Relaxed structures from a DFT study of these cases:
- trichloro(cyclopentadienyl)hafnium adsorbed on a full inhibitor layer of bis(dimethylamino)dimethylsilane (bound by SiMe2(NMe2)2 + H* → SiC4H12N* + C2H7N; 2.1 per nm²) on amorphous SiO2 with 4.1 OH per nm²
- the reaction O-H* + HfCpCl3 → O-Hf(C5H5)Cl2* + HCl (HfCpCl3 = trichloro(cyclopentadienyl)hafnium) at a full inhibitor layer of bis(dimethylamino)dimethylsilane (bound by SiMe2(NMe2)2 + H* → SiC4H12N* + C2H7N; 2.1 per nm²) on amorphous SiO2 with 4.1 OH per nm²
- the reaction O-H* + HfCpCl3 → O-HfCl3* + CpH (HfCpCl3 = trichloro(cyclopentadienyl)hafnium) at a full inhibitor layer of bis(dimethylamino)dimethylsilane (bound by SiMe2(NMe2)2 + H* → SiC4H12N* + C2H7N; 2.1 per nm²) on amorphous SiO2 with 4.1 OH per nm²
- the reaction O-[C4H12NSi]* + HfCpCl3 → O-Hf(C5H5)Cl2* + [C4H12NSi]Cl (HfCpCl3 = trichloro(cyclopentadienyl)hafnium) at a full inhibitor layer of bis(dimethylamino)dimethylsilane (bound by SiMe2(NMe2)2 + H* → SiC4H12N* + C2H7N; 2.1 per nm²) on amorphous SiO2 with 4.1 OH per nm²
- trichloro(cyclopentadienyl)hafnium adsorbed on a full inhibitor layer of bis(dimethylamino)dimethylsilane (bound by SiMe2(NMe2)2 + H* → SiC4H12N* + C2H7N; 2.1 per nm²), less one molecule per cell, on amorphous SiO2 with 4.1 OH per nm²
- the reaction O-H* + HfCpCl3 → O-Hf(C5H5)Cl2* + HCl (HfCpCl3 = trichloro(cyclopentadienyl)hafnium) at a full inhibitor layer of bis(dimethylamino)dimethylsilane (bound by SiMe2(NMe2)2 + H* → SiC4H12N* + C2H7N; 2.1 per nm²), less one molecule per cell, on amorphous SiO2 with 4.1 OH per nm²
- the reaction O-H* + HfCpCl3 → O-HfCl3* + CpH (HfCpCl3 = trichloro(cyclopentadienyl)hafnium) at a full inhibitor layer of bis(dimethylamino)dimethylsilane (bound by SiMe2(NMe2)2 + H* → SiC4H12N* + C2H7N; 2.1 per nm²), less one molecule per cell, on amorphous SiO2 with 4.1 OH per nm²
- the reaction O-[C4H12NSi]* + HfCpCl3 → O-Hf(C5H5)Cl2* + [C4H12NSi]Cl (HfCpCl3 = trichloro(cyclopentadienyl)hafnium) at a full inhibitor layer of bis(dimethylamino)dimethylsilane (bound by SiMe2(NMe2)2 + H* → SiC4H12N* + C2H7N; 2.1 per nm²), less one molecule per cell, on amorphous SiO2 with 4.1 OH per nm²

They can include metastable forms and reference structures, such as a clean host or a free molecule. Learned potentials proposed many of the starting structures, and made any amorphous part.

A slab (C17Cl3H50HfN3O60Si32), relaxed in r2SCAN+rVV10 with the first 34 atoms held:
166
Lattice="12.0481 0 0 -0.1842 12.0409 0 0 0 30" pbc="T T F"
H 6.495 8.504 6
H 1.397 2.37 6.221
H 5.891 4.253 6.189
H 11.44 11.547 6.235
O 0.269 11.591 6.618
O 0.771 2.226 6.933
O 8.161 3.645 7.092
H 10.633 4.226 7.212
Si 6.606 3.958 7.436
Si 6.571 8.685 7.449
Si 0.771 0.764 7.654
O 7.192 10.182 7.744
H 2.94 4.14 7.884
Si 9.444 3.98 8.027
O 5.941 2.668 8.148
O 7.549 7.546 8.092
O 5.076 8.57 8.086
O 2.237 0.405 8.21
O 6.488 5.182 8.481
O 9.145 0.083 8.704
O 11.695 0.874 8.784
O 9.067 5.368 8.81
O 3.884 10.753 8.875
O 9.703 2.679 8.951
Si 7.654 6.183 8.968
Si 7.948 10.878 9.001
Si 3.326 0.06 9.346
Si 10.2 1.178 9.301
Si 4.285 9.267 9.312
O 8.806 9.659 9.647
O 2.968 8.441 9.835
O 6.863 11.426 10.101
O 5.329 9.28 10.562
O 2.308 11.819 10.685
Si 3.002 4.298 9.333
O 2.991 5.894 9.467
O 4.472 1.165 9.66
Si 5.361 2.519 9.667
O 4.375 3.747 9.987
O 1.791 3.603 10.161
O 7.325 6.443 10.527
Si 2.84 7.023 10.581
O 6.533 2.631 10.799
O 10.327 1.097 10.91
Si 9.197 9.483 11.216
O 1.401 6.794 11.303
O 10.67 10.043 11.484
O 11.733 3.25 11.584
O 4.135 7.02 11.575
Si 1.301 3.319 11.683
O 9.011 7.973 11.736
Si 7.095 11.491 11.698
O 9.04 3.166 11.808
Si 4.974 8.387 11.906
Si 10.45 2.344 11.953
Si 7.592 2.451 12.018
Si 7.676 7.074 11.965
Si 2 0.304 12.129
O 7.912 0.867 12.088
O 8.165 10.36 12.106
O 1.988 1.936 12.219
O 0.3 11.871 12.348
O 6.412 7.961 12.508
O 1.696 4.582 12.655
O 5.825 11.266 12.666
Si 1.158 6.122 12.77
O 3.974 9.24 12.839
Si 11.409 10.646 12.79
O 8.002 5.964 13.083
O 2.741 11.615 13.242
O 0.276 9.409 13.285
O 11.704 6.113 13.398
O 10.715 1.822 13.454
O 7.073 2.822 13.512
O 1.917 7.197 13.74
Si 3.36 10.277 13.919
O 10.325 11.256 13.855
H 7.843 10.112 14.211
Si 1.136 8.521 14.332
Si 5.934 11.275 14.309
Si 10.245 0.704 14.524
H 4.35 5.836 14.629
Si 8.34 6.101 14.669
O 6.138 0.753 14.816
O 8.698 1.073 14.85
Si 7.281 1.882 14.847
O 7.177 10.398 14.846
Si 11.266 6.571 14.923
O 9.703 6.945 14.859
O 2.305 9.488 14.858
O 4.555 10.703 14.901
H 5.391 4.479 15.082
O 8.623 4.621 15.313
O 7.156 6.849 15.428
O 0.041 7.922 15.36
C 4.804 5.311 15.477
H 7.827 4.084 15.571
H 1.689 0.985 15.743
H 4.661 8.517 15.758
O 11.087 0.776 15.891
O 11.566 5.44 16.011
H 4.008 4.882 16.082
H 2.814 11.893 16.106
O 7.051 2.779 16.163
H 2.39 6.433 16.244
Si 5.87 6.512 16.405
H 10.545 9.572 16.381
C 2.076 0.293 16.492
H 1.718 3.37 16.465
H 9.277 4.057 16.586
C 5.024 8.126 16.707
H 7.64 11.983 16.74
N 0.921 11.286 16.773
H 9.197 10.555 16.938
H 5.166 0.089 17.112
H 5.715 8.868 17.116
C 10.238 10.296 17.138
Si 11.351 11.787 17.112
H 0.196 2.813 17.153
C 1.922 6.419 17.228
C 1.036 3.489 17.312
H 2.376 9.871 17.31
H 2.351 0.877 17.386
Si 0.485 5.246 17.363
H 4.167 8.039 17.375
H 8.597 6.233 17.541
H 1.64 7.441 17.482
C 7.323 0.154 17.668
C 1.468 10.324 17.72
Cl 9.424 3.368 17.757
C 5.927 0.211 17.867
N 6.535 5.874 17.91
H 0.749 9.524 17.91
H 2.678 6.097 17.951
H 11.279 7.575 18.105
H 10.259 9.8 18.111
Hf 6.779 2.513 18.19
Cl 4.484 3.127 18.151
H 1.582 3.184 18.205
C 7.834 6.445 18.288
H 7.786 7.537 18.425
H 4.587 5.795 18.734
H 1.733 10.785 18.687
C 11.54 0.644 18.754
H 10.822 1.457 18.84
N 11.65 5.62 18.778
C 7.954 0.43 18.905
H 0.481 1.074 18.93
C 5.586 6.131 19.009
C 11.265 6.993 19.031
H 9.015 0.47 19.083
C 5.698 0.498 19.237
H 8.155 5.996 19.23
H 5.541 7.201 19.255
H 10.246 7.045 19.432
H 11.167 11.975 19.564
H 4.733 0.641 19.696
H 11.799 3.742 19.697
H 11.931 7.489 19.754
C 6.943 0.62 19.876
C 11.488 4.76 19.93
H 5.888 5.583 19.9
H 10.438 4.721 20.248
Cl 7.381 3.601 20.261
H 0.038 5.112 20.784
H 7.103 0.875 20.91

A slab (C17Cl2H49HfN3O60Si32), relaxed in r2SCAN+rVV10 with the first 34 atoms held:
164
Lattice="12.0481 0 0 -0.1842 12.0409 0 0 0 30" pbc="T T F"
H 6.495 8.504 6
H 1.397 2.37 6.221
H 5.891 4.253 6.189
H 11.44 11.547 6.235
O 0.269 11.591 6.618
O 0.771 2.226 6.933
O 8.161 3.645 7.092
H 10.633 4.226 7.212
Si 6.606 3.958 7.436
Si 6.571 8.685 7.449
Si 0.771 0.764 7.654
O 7.192 10.182 7.744
H 2.94 4.14 7.884
Si 9.444 3.98 8.027
O 5.941 2.668 8.148
O 7.549 7.546 8.092
O 5.076 8.57 8.086
O 2.237 0.405 8.21
O 6.488 5.182 8.481
O 9.145 0.083 8.704
O 11.695 0.874 8.784
O 9.067 5.368 8.81
O 3.884 10.753 8.875
O 9.703 2.679 8.951
Si 7.654 6.183 8.968
Si 7.948 10.878 9.001
Si 3.326 0.06 9.346
Si 10.2 1.178 9.301
Si 4.285 9.267 9.312
O 8.806 9.659 9.647
O 2.968 8.441 9.835
O 6.863 11.426 10.101
O 5.329 9.28 10.562
O 2.308 11.819 10.685
Si 3.003 4.297 9.333
O 2.995 5.893 9.467
O 4.473 1.164 9.662
Si 5.364 2.518 9.674
O 4.374 3.746 9.988
O 1.79 3.605 10.163
O 7.311 6.455 10.519
Si 2.845 7.023 10.58
O 6.517 2.628 10.835
O 10.318 1.092 10.908
Si 9.194 9.471 11.213
O 1.41 6.799 11.304
O 10.673 10.022 11.46
O 11.723 3.246 11.58
O 4.14 7.02 11.575
Si 1.291 3.319 11.681
O 9.004 7.965 11.738
Si 7.095 11.484 11.698
O 9.029 3.158 11.826
Si 4.973 8.389 11.909
Si 10.442 2.338 11.952
Si 7.667 7.066 11.964
Si 1.996 0.306 12.124
O 7.911 0.857 12.096
Si 7.584 2.44 12.051
O 8.168 10.355 12.106
O 1.981 1.937 12.221
O 0.295 11.868 12.319
O 6.411 7.965 12.513
O 1.677 4.58 12.658
O 5.82 11.263 12.665
Si 1.148 6.123 12.764
O 3.963 9.238 12.842
Si 11.434 10.619 12.752
O 7.979 5.93 13.051
O 0.334 9.394 13.214
O 11.68 6.147 13.345
O 2.723 11.616 13.251
O 10.718 1.793 13.441
O 7.097 2.773 13.571
O 1.913 7.173 13.761
O 10.367 11.205 13.845
Si 3.342 10.272 13.92
H 7.8 10.032 14.185
Si 1.131 8.512 14.314
Si 5.927 11.249 14.306
Si 10.289 0.654 14.5
Si 8.331 6.015 14.643
H 4.318 5.637 14.761
O 9.656 6.949 14.805
O 7.15 10.333 14.829
O 6.174 0.713 14.855
O 8.739 0.966 14.856
Si 7.354 1.814 14.878
Si 11.219 6.595 14.867
O 2.283 9.49 14.868
O 4.538 10.701 14.902
O 8.707 4.547 15.196
H 5.393 4.341 15.296
O -0.01 7.955 15.313
O 7.134 6.739 15.418
C 4.796 5.19 15.639
O 11.151 0.752 15.85
H 4.432 8.355 15.829
H 1.695 0.992 15.928
H 8.168 4.134 15.885
O 11.579 5.468 15.937
H 2.773 11.829 16.208
O 7.187 2.571 16.307
H 4.015 4.803 16.291
H 2.405 6.408 16.327
H 1.668 3.374 16.418
Si 5.882 6.463 16.444
H 10.611 9.537 16.452
C 2.079 0.268 16.648
C 5.005 8.073 16.711
H 9.201 10.533 16.759
H 7.419 11.559 16.812
H 5.721 8.874 16.91
N 0.888 11.308 16.952
H 0.129 2.821 17.067
C 10.205 10.299 17.119
H 4.761 11.755 17.11
Si 11.298 11.805 17.137
C 0.974 3.485 17.256
Si 0.425 5.244 17.313
C 1.875 6.413 17.281
H 2.277 9.809 17.419
H 2.418 0.821 17.54
H 8.665 6.161 17.469
H 1.576 7.441 17.489
H 4.303 8.02 17.546
C 6.904 11.814 17.723
N 6.609 5.913 17.937
C 1.4 10.297 17.859
C 5.498 11.909 17.883
H 0.644 9.529 18.042
Hf 6.598 2.147 18.144
H 2.587 6.113 18.057
H 11.165 7.557 18.082
H 10.094 9.859 18.113
H 1.497 3.16 18.155
C 7.944 6.419 18.246
Cl 4.454 3.079 18.42
H 7.961 7.513 18.384
H 10.433 1.496 18.633
C 11.249 0.772 18.696
N 11.504 5.576 18.693
H 1.705 10.716 18.833
H 0.112 1.331 18.919
H 4.724 5.783 18.875
C 7.689 0.074 18.966
C 11.225 6.966 19
C 5.748 6.077 19.105
H 8.747 0.114 19.168
C 5.421 0.203 19.233
H 8.295 5.958 19.172
Cl 8.12 3.263 19.542
H 5.734 7.119 19.462
H 10.263 7.062 19.513
H 11.06 0.118 19.552
H 11.58 3.679 19.583
H -0.055 7.42 19.648
H 4.445 0.372 19.659
C 6.655 0.342 19.898
C 11.455 4.724 19.863
H 6.099 5.443 19.926
H 10.481 4.816 20.357
H 0.18 4.979 20.606
H 6.796 0.641 20.926

A slab (C12H45N3O60Si32), relaxed in r2SCAN+rVV10 with the first 34 atoms held:
152
Lattice="12.0481 0 0 -0.1842 12.0409 0 0 0 27.5" pbc="T T F"
H 6.495 8.504 6
H 1.397 2.37 6.221
H 5.891 4.253 6.189
H 11.44 11.547 6.235
O 0.269 11.591 6.618
O 0.771 2.226 6.933
O 8.161 3.645 7.092
H 10.633 4.226 7.212
Si 6.606 3.958 7.436
Si 6.571 8.685 7.449
Si 0.771 0.764 7.654
O 7.192 10.182 7.743
H 2.94 4.14 7.884
Si 9.444 3.98 8.027
O 5.941 2.668 8.148
O 7.549 7.546 8.092
O 5.076 8.57 8.086
O 2.237 0.405 8.21
O 6.488 5.182 8.481
O 9.145 0.083 8.704
O 11.695 0.874 8.784
O 9.067 5.368 8.81
O 3.884 10.753 8.875
O 9.703 2.679 8.951
Si 7.654 6.183 8.968
Si 7.948 10.878 9
Si 3.326 0.06 9.347
Si 10.2 1.178 9.301
Si 4.285 9.267 9.312
O 8.806 9.659 9.647
O 2.968 8.441 9.835
O 6.863 11.426 10.101
O 5.329 9.28 10.562
O 2.308 11.819 10.685
Si 3.019 4.303 9.336
O 3.021 5.897 9.481
O 4.475 1.163 9.664
Si 5.368 2.514 9.667
O 4.387 3.744 9.992
O 1.809 3.615 10.169
O 7.317 6.459 10.522
Si 2.85 7.029 10.591
O 6.553 2.63 10.79
O 10.336 1.07 10.9
Si 9.195 9.474 11.215
O 1.411 6.807 11.303
O 11.735 3.24 11.547
O 10.678 10.016 11.457
O 4.131 7.042 11.601
Si 1.301 3.324 11.683
O 9.013 7.965 11.744
Si 7.098 11.483 11.706
Si 10.489 2.301 11.937
O 9.071 3.147 11.861
Si 4.968 8.412 11.922
O 7.973 0.851 12.019
Si 7.602 2.411 12.008
Si 7.66 7.091 11.965
Si 2.005 0.304 12.132
O 8.163 10.347 12.108
O 1.985 1.94 12.223
O 0.302 11.862 12.31
O 6.413 7.993 12.506
O 1.641 4.591 12.666
Si 11.447 10.611 12.746
O 5.859 11.352 12.735
Si 1.12 6.141 12.76
O 3.98 9.282 12.852
O 7.928 5.964 13.068
O 0.347 9.394 13.217
O 11.632 6.211 13.296
O 2.721 11.622 13.271
O 10.781 1.775 13.423
O 7.078 2.741 13.502
H 9.328 3.896 13.567
O 1.885 7.164 13.782
O 10.379 11.191 13.838
Si 3.354 10.288 13.959
Si 1.121 8.514 14.336
H 7.92 10.259 14.351
Si 5.942 11.307 14.392
Si 10.31 0.647 14.483
O 9.319 4.243 14.47
Si 8.533 5.66 14.544
H 4.778 6.826 14.617
O 8.746 0.938 14.752
Si 7.403 1.856 14.865
Si 11.241 6.566 14.868
O 2.286 9.485 14.886
O 7.117 10.308 14.881
O 4.543 10.732 14.941
O 6.224 0.757 14.981
O 9.637 6.794 14.951
H 5.838 8.148 15.132
O -0.046 7.959 15.316
C 5.195 7.341 15.487
O 7.379 5.539 15.651
O 11.155 0.764 15.837
O 11.776 5.399 15.805
H 4.367 7.796 16.037
H 1.992 3.533 16.071
H 7.511 3.712 16.076
H 4.64 4.233 16.13
H 1.828 0.7 16.169
O 7.384 2.758 16.186
H 10.075 9.724 16.427
H 0.537 2.641 16.501
Si 6.104 6.144 16.568
H 2.683 11.388 16.638
C 1.255 3.378 16.865
H 7.478 8.52 16.852
H 8.868 10.915 16.931
C 1.821 11.988 16.938
C 5.045 4.695 17.035
H 2.332 6.455 17.008
H 10.107 3.523 17.133
N 0.654 11.131 17.09
C 9.852 10.499 17.165
Si 11.135 11.841 17.182
Si 0.403 4.971 17.255
H 1.785 9.43 17.542
H 5.587 3.917 17.573
H 4.201 5.018 17.647
H 1.774 2.96 17.729
H 9.202 4.947 17.667
C 1.604 6.278 17.805
C 7.585 8.055 17.834
H 2.279 0.466 17.87
C 0.936 9.991 17.946
C 9.944 4.194 17.979
N 6.712 6.904 17.969
H 1.108 7.226 18.013
H 8.643 7.781 17.959
H 0.077 9.32 17.982
H 9.77 10.02 18.143
N 11.188 4.813 18.404
H 11.688 1.792 18.643
H 7.345 8.816 18.587
C 11.067 0.894 18.664
H 10.025 1.214 18.729
H 2.158 5.98 18.698
H 9.501 3.609 18.792
H 1.196 10.28 18.978
H 6.105 5.445 19.35
C 6.775 6.302 19.283
H 10.329 6.524 19.329
C 11.013 5.687 19.544
H 7.79 5.961 19.535
H 11.302 0.343 19.579
H -0.082 6.107 19.866
H 6.472 7.026 20.05
H 10.59 5.132 20.39

A slab (C12H45N3O60Si32), relaxed in r2SCAN+rVV10 with the first 34 atoms held:
152
Lattice="12.0481 0 0 -0.1842 12.0409 0 0 0 27.5" pbc="T T F"
H 6.495 8.504 6
H 1.397 2.37 6.221
H 5.891 4.253 6.189
H 11.44 11.547 6.235
O 0.269 11.591 6.618
O 0.771 2.226 6.933
O 8.161 3.645 7.092
H 10.633 4.226 7.212
Si 6.606 3.958 7.436
Si 6.571 8.685 7.449
Si 0.771 0.764 7.654
O 7.192 10.182 7.743
H 2.94 4.14 7.884
Si 9.444 3.98 8.027
O 5.941 2.668 8.148
O 7.549 7.546 8.092
O 5.076 8.57 8.086
O 2.237 0.405 8.21
O 6.488 5.182 8.481
O 9.145 0.083 8.704
O 11.695 0.874 8.784
O 9.067 5.368 8.81
O 3.884 10.753 8.875
O 9.703 2.679 8.951
Si 7.654 6.183 8.968
Si 7.948 10.878 9
Si 3.326 0.06 9.347
Si 10.2 1.178 9.301
Si 4.285 9.267 9.312
O 8.806 9.659 9.647
O 2.968 8.441 9.835
O 6.863 11.426 10.101
O 5.329 9.28 10.562
O 2.308 11.819 10.685
Si 3.02 4.3 9.336
O 3.024 5.895 9.473
O 4.476 1.162 9.663
Si 5.37 2.513 9.667
O 4.389 3.744 9.993
O 1.81 3.612 10.17
O 7.315 6.459 10.522
Si 2.851 7.026 10.584
O 6.561 2.628 10.783
O 10.336 1.07 10.901
Si 9.192 9.475 11.215
O 1.41 6.801 11.29
O 10.676 10.015 11.453
O 11.741 3.231 11.556
O 4.133 7.039 11.591
Si 1.308 3.32 11.686
O 9.01 7.967 11.741
Si 7.092 11.487 11.706
Si 10.493 2.295 11.946
O 9.077 3.144 11.868
Si 4.97 8.406 11.921
O 7.972 0.851 12.027
Si 7.606 2.414 12.005
Si 7.667 7.084 11.965
Si 2.003 0.301 12.133
O 8.151 10.342 12.106
O 1.992 1.936 12.224
O 0.298 11.864 12.312
O 6.408 7.969 12.518
O 1.65 4.592 12.663
Si 11.434 10.617 12.747
O 5.844 11.361 12.723
Si 1.125 6.141 12.751
O 3.993 9.269 12.866
O 7.96 5.953 13.057
O 0.33 9.405 13.237
O 11.637 6.206 13.286
O 2.717 11.611 13.266
O 10.78 1.773 13.437
O 7.071 2.761 13.492
H 9.33 3.869 13.617
H 4.92 5.491 13.681
O 1.888 7.174 13.763
O 10.341 11.199 13.812
Si 3.358 10.285 13.961
Si 1.12 8.515 14.337
H 7.899 10.255 14.291
Si 5.935 11.329 14.382
Si 10.281 0.643 14.487
O 9.293 4.226 14.514
Si 8.535 5.663 14.549
H 4.911 3.961 14.553
C 4.711 5.029 14.65
O 8.73 0.986 14.765
H 3.643 5.162 14.845
Si 7.376 1.886 14.864
Si 11.263 6.545 14.866
O 2.291 9.479 14.885
O 7.133 10.362 14.864
O 4.542 10.746 14.939
O 6.198 0.785 14.96
O 9.661 6.769 14.965
H 5.803 8.133 15.101
O -0.032 7.94 15.32
O 7.36 5.613 15.637
O 11.835 5.37 15.772
O 11.115 0.692 15.852
Si 5.724 5.837 15.978
C 5.467 7.669 16.029
H 7.519 3.718 16.143
H 1.743 0.669 16.204
O 7.29 2.78 16.189
H 1.823 3.321 16.176
H 4.407 7.904 16.163
H 10.104 9.589 16.271
H 0.294 2.563 16.596
H 2.638 11.378 16.649
H 4.262 3.5 16.768
H 6.021 8.155 16.834
H 8.839 10.706 16.798
C 1.059 3.251 16.957
C 9.833 10.319 17.036
C 1.754 11.944 16.955
N 0.615 11.047 17.077
H 2.522 6.067 17.161
Si 11.07 11.701 17.153
H 10.117 3.4 17.275
Si 0.353 4.928 17.269
N 5.398 5.114 17.489
H 1.801 9.385 17.532
H 9.113 4.811 17.643
C 4.698 3.863 17.698
H 1.524 2.822 17.845
C 1.657 6.127 17.83
H 1.305 7.159 17.826
H 2.188 0.408 17.902
H 0.091 9.206 17.944
C 0.924 9.91 17.927
C 9.903 4.152 18.037
H 9.748 9.791 17.989
H 5.371 3.083 18.074
H 3.884 3.994 18.424
N 11.098 4.904 18.382
H 6.558 6.541 18.509
C 10.922 0.684 18.67
H 9.889 1.041 18.68
H 11.575 1.557 18.736
C 6.015 5.614 18.701
H 2.013 5.891 18.835
H 9.495 3.636 18.915
H 10.097 6.696 18.932
H 1.157 10.2 18.965
H 6.73 4.888 19.115
C 10.822 5.966 19.326
H 5.262 5.817 19.474
H 11.073 0.084 19.572
H 11.736 6.501 19.586
H 10.401 5.556 20.252

A slab (C17Cl3H50HfN3O60Si32), relaxed in r2SCAN+rVV10 with the first 34 atoms held:
166
Lattice="12.0481 0 0 -0.1842 12.0409 0 0 0 30" pbc="T T F"
H 6.495 8.504 6
H 1.397 2.37 6.221
H 5.891 4.253 6.189
H 11.44 11.547 6.236
O 0.269 11.591 6.618
O 0.771 2.226 6.933
O 8.161 3.645 7.092
H 10.633 4.226 7.212
Si 6.606 3.958 7.436
Si 6.571 8.685 7.449
Si 0.771 0.764 7.654
O 7.192 10.182 7.744
H 2.94 4.14 7.884
Si 9.444 3.98 8.027
O 5.941 2.668 8.148
O 7.549 7.546 8.092
O 5.076 8.57 8.086
O 2.237 0.405 8.21
O 6.488 5.182 8.481
O 9.145 0.083 8.704
O 11.695 0.874 8.784
O 9.067 5.368 8.81
O 3.884 10.753 8.875
O 9.703 2.679 8.951
Si 7.654 6.183 8.968
Si 7.948 10.878 9.001
Si 3.326 0.06 9.346
Si 10.2 1.178 9.301
Si 4.285 9.267 9.312
O 8.806 9.659 9.647
O 2.968 8.441 9.835
O 6.863 11.426 10.101
O 5.329 9.28 10.562
O 2.308 11.819 10.685
Si 3.01 4.302 9.336
O 2.996 5.895 9.485
O 4.476 1.165 9.665
Si 5.369 2.519 9.674
O 4.382 3.748 9.989
O 1.8 3.602 10.163
O 7.317 6.463 10.516
Si 2.834 7.03 10.596
O 6.541 2.646 10.818
O 10.322 1.077 10.906
Si 9.2 9.479 11.212
O 1.391 6.79 11.312
O 10.684 10.026 11.443
O 11.737 3.233 11.57
O 4.124 7.036 11.597
Si 1.307 3.314 11.682
O 9.018 7.972 11.74
Si 7.093 11.483 11.704
O 9.066 3.144 11.891
Si 4.969 8.405 11.915
Si 10.482 2.3 11.956
Si 7.587 2.433 12.047
Si 7.672 7.085 11.958
Si 2.008 0.301 12.133
O 7.926 0.862 12.063
O 8.177 10.363 12.104
O 1.994 1.935 12.222
O 0.303 11.867 12.316
O 6.419 7.981 12.494
O 1.677 4.577 12.662
Si 11.439 10.617 12.741
O 5.841 11.293 12.701
Si 1.13 6.117 12.778
O 3.965 9.285 12.817
O 7.973 5.936 13.03
O 0.326 9.392 13.213
O 2.728 11.623 13.265
O 10.778 1.776 13.448
O 11.678 6.09 13.414
O 7.091 2.791 13.555
H 9.35 3.881 13.738
O 1.89 7.179 13.757
O 10.357 11.198 13.82
Si 3.359 10.281 13.939
Si 1.118 8.521 14.325
H 7.912 10.231 14.305
H 4.591 7.066 14.375
Si 5.937 11.287 14.356
Si 10.293 0.638 14.497
O 9.24 4.262 14.616
Si 8.501 5.709 14.552
O 8.742 0.976 14.779
O 6.196 0.758 14.875
Si 7.38 1.853 14.886
Si 11.228 6.561 14.942
O 9.636 6.833 14.914
O 2.295 9.477 14.858
O 7.137 10.334 14.868
O 4.549 10.712 14.924
H 5.769 8.27 14.961
C 5.056 7.503 15.261
O -0.034 7.956 15.311
H 1.659 3.412 15.546
O 7.315 5.811 15.599
H 4.267 7.991 15.839
H 1.712 0.627 15.924
O 11.101 0.688 15.879
H 5.351 3.867 15.914
H 3.892 4.827 15.867
H 2.548 6.495 16.008
O 11.61 5.494 16.074
H 10.146 9.534 16.218
O 7.304 2.613 16.304
Si 5.88 6.219 16.297
C 4.83 4.688 16.404
H 2.696 11.455 16.471
C 1.356 3.391 16.598
H 0.533 2.677 16.678
C 1.752 11.947 16.711
H 8.901 10.638 16.825
N 0.689 10.958 16.831
C 2.099 6.395 16.993
H 8.042 7.804 17.044
C 9.905 10.248 17.008
Si 0.796 5.077 17.1
Si 11.162 11.61 17.089
H 2.206 3.019 17.172
H 1.663 7.357 17.26
H 4.58 4.372 17.418
H 1.999 9.438 17.421
H 2.097 0.46 17.647
H 6.808 8.93 17.638
Cl 4.668 1.312 17.719
H 2.896 6.187 17.708
H 9.466 2.66 17.822
N 6.336 6.853 17.838
C 7.288 7.956 17.818
C 1.083 9.921 17.772
H 7.998 5.094 17.922
H 9.739 5.208 17.862
H 0.305 9.159 17.851
H 9.863 9.703 17.955
Hf 6.787 2.198 18.141
C 8.912 4.787 18.451
H 11.386 7.001 18.535
C 9.132 3.314 18.623
C 11.295 0.482 18.705
H 11.844 1.424 18.66
N 0.18 5.08 18.715
H 4.766 7.93 18.795
H 7.805 8.024 18.783
H 1.292 10.316 18.781
Cl 7.697 0.176 18.894
H 4.687 6.157 18.935
C 5.363 7.01 18.901
H 10.273 0.692 19.009
H 1.026 3.241 19.286
C 11.926 6.393 19.267
H 11.566 11.907 19.487
H 0.783 6.947 19.569
C 0.794 4.218 19.711
Cl 5.983 3.716 19.752
C 8.891 5.293 19.842
H 5.872 7.056 19.872
C 9.293 3.066 19.96
H 1.728 4.637 20.12
H 8.666 6.319 20.1
H 11.288 6.292 20.148
H 9.537 2.109 20.399
H 0.105 4.062 20.549
C 9.113 4.28 20.71
H 9.124 4.346 21.789
